Relaxed surfaces of NiAlSi (Ima2)

Miller indices refer to the conventional cell with roughly a = 4.8 Å, b = 5.7 Å, c = 5.7 Å. A slab's termination, or an adsorbate's site, needn't be the most stable one. Unless it was free, the lattice is the bulk crystal's, which may come from another functional.

A (011) slab (8 Al, 8 Ni and 8 Si atoms), relaxed in r2SCAN with the first 9 atoms held:
24
Lattice="4.6721 0 0 -2.2317 4.1047 0 0 0 28.6726" pbc="T T F"
Al 0.208 4.043 12.231
Ni 1.318 1.995 13.031
Ni -2.134 4.047 13.031
Si -1.026 1.999 13.651
Al 1.415 0.548 15.021
Si 1.415 3.325 15.054
Al -0.971 1.966 16.247
Ni 1.358 1.97 17.047
Ni -2.093 4.022 17.047
Al 1.427 0.541 7.007
Si 1.496 3.277 6.953
Al -1.015 1.993 8.382
Ni 1.313 1.999 9.02
Ni -2.141 4.049 9.02
Si 0.191 4.053 9.655
Si 0.152 1.299 11.04
Al 2.596 2.623 11.031
Si 0.241 4.023 17.691
Al 2.696 2.564 18.991
Si 0.324 1.196 19.064
Al 0.335 3.968 20.304
Ni 1.449 1.917 20.963
Ni -2.004 3.968 20.963
Si -0.888 1.917 21.373

A (011) slab (8 Al, 8 Ni and 8 Si atoms), relaxed in r2SCAN with the first 9 atoms held:
24
Lattice="4.6721 0 0 -2.2317 4.1047 0 0 0 28.8499" pbc="T T F"
Ni 1.277 2.019 11.805
Ni -2.175 4.071 11.805
Si 0.154 4.075 12.426
Si 0.154 1.298 13.829
Al 2.594 2.624 13.796
Al 0.208 4.043 15.021
Ni 1.318 1.995 15.821
Ni -2.134 4.047 15.821
Si -1.026 1.999 16.441
Al 0.224 4.034 7.284
Si -0.978 1.97 7.569
Ni 1.354 1.986 7.831
Ni -2.11 4.019 7.831
Al 1.34 0.592 9.802
Si 1.355 3.361 9.781
Al -1.052 2.014 11.186
Al 1.4 0.557 17.765
Si 1.469 3.293 17.835
Al -0.92 1.936 18.985
Ni 1.413 1.942 19.846
Ni -2.042 3.988 19.846
Si 0.29 3.994 20.017
Al 2.875 2.457 21.83
Si 0.445 1.124 21.908

A (110) slab (8 Al, 8 Ni and 8 Si atoms), relaxed in r2SCAN with the first 10 atoms held:
24
Lattice="4.6721 0 0 -1.2612 4.4987 0 0 0 27.4367" pbc="T T F"
Ni 2.374 1.689 11.011
Al 0.045 2.405 11.368
Si 1.251 0.208 12.567
Ni 3.594 0.764 12.843
Si 2.43 2.857 13.119
Al 0.199 2.288 14.318
Ni -1.119 4.338 14.675
Al 2.485 0.555 15.032
Si 2.43 2.857 16.231
Ni 0.101 3.412 16.507
Al 0.747 1.429 7.075
Ni -0.218 3.63 7.454
Al 2.099 4.166 7.559
Si 3.402 2.082 8.831
Ni 1.112 2.619 9.217
Si 1.259 0.219 9.483
Al 2.43 4.14 10.654
Si 0.185 0.984 16.825
Al 2.623 0.388 18.006
Ni 1.347 2.454 18.325
Al 3.723 3.059 18.671
Si 0.257 1 19.842
Ni 2.577 1.448 20.186
Si 2.011 3.756 20.361

A (101) slab (8 Al, 8 Ni and 8 Si atoms), relaxed in r2SCAN with the first 10 atoms held:
24
Lattice="4.6721 0 0 1.1793 4.5209 0 0 0 27.4006" pbc="T T F"
Ni 0.224 0.173 11.007
Si 4.953 2.565 11.296
Al 2.721 3.204 12.459
Ni 1.444 1.116 12.83
Si 3.773 0.567 13.119
Al 5.007 2.767 14.282
Ni 2.665 2.059 14.653
Si 2.721 4.451 14.942
Al 3.982 0.569 16.105
Ni 3.885 3.001 16.476
Al 1.235 3.039 7.04
Ni 3.528 2.805 7.395
Si 2.505 0.632 7.633
Al 4.856 1.278 8.796
Ni 4.825 3.731 9.216
Si 2.488 3.239 9.456
Al 2.556 0.895 10.626
Si 1.549 2.463 16.758
Al 1.622 0.15 17.894
Ni 5.132 3.976 18.28
Si 4.117 1.854 18.613
Al 1.777 2.601 19.758
Ni 0.648 0.459 20.067
Si 2.946 0.406 20.254

A (112) slab (20 Al, 20 Ni and 20 Si atoms), relaxed in r2SCAN with the first 22 atoms held:
60
Lattice="4.6721 0 0 2.1048 14.7425 0 0 0 25.1606" pbc="T T F"
Si 2.344 5.64 10.53
Si 3.397 13.011 10.53
Al 3.578 0.058 10.789
Al 4.631 7.43 10.789
Si 2.344 2.546 10.867
Si 3.397 9.917 10.867
Al 4.785 4.509 11.225
Al 5.837 11.881 11.225
Ni 1.236 0.491 11.462
Ni 2.288 7.862 11.462
Ni 3.508 6.141 12.58
Ni 4.561 13.512 12.58
Si 4.785 2.198 12.766
Si 5.837 9.569 12.766
Al 2.399 3.988 13.026
Al 3.452 11.359 13.026
Si 1.165 6.475 13.103
Si 2.218 13.847 13.103
Al 2.553 1.067 13.461
Al 3.606 8.439 13.461
Ni 4.728 4.42 13.698
Ni 5.781 11.791 13.698
Si 3.405 2.293 7.97
Ni 2.097 5.756 8.243
Si 5.251 13.073 8.174
Ni 2.947 13.083 8.299
Si 4.513 9.115 8.427
Ni 3.989 0.287 8.458
Al 1.13 3.584 8.628
Si 4.466 6.09 8.566
Al 2.094 10.879 8.653
Al 1.596 0.591 8.877
Al 2.248 7.942 8.945
Ni 3.475 4.071 9.249
Ni 4.397 11.288 9.201
Ni 4.685 2.188 10.255
Ni 5.717 9.601 10.39
Ni 1.314 2.706 14.843
Ni 2.362 10.056 14.812
Si 3.69 6.148 15.016
Si 4.711 13.508 15.006
Al 0.157 0.557 15.165
Al 1.247 7.9 15.19
Si 4.689 10.319 15.213
Si 3.645 3.009 15.344
Al 1.397 4.986 15.649
Al 2.388 12.301 15.734
Ni 2.492 0.959 15.96
Ni 3.572 8.334 15.957
Ni 4.872 6.663 17.093
Ni 5.869 13.925 17.058
Si 2.723 10.181 17.234
Si 1.607 2.755 17.288
Si 2.516 6.745 17.301
Si 3.491 14.085 17.253
Al 4.753 11.792 17.357
Al 3.866 4.407 17.514
Al 4.065 1.509 17.707
Al 5.12 9.047 17.667
Ni 1.549 4.842 18.002
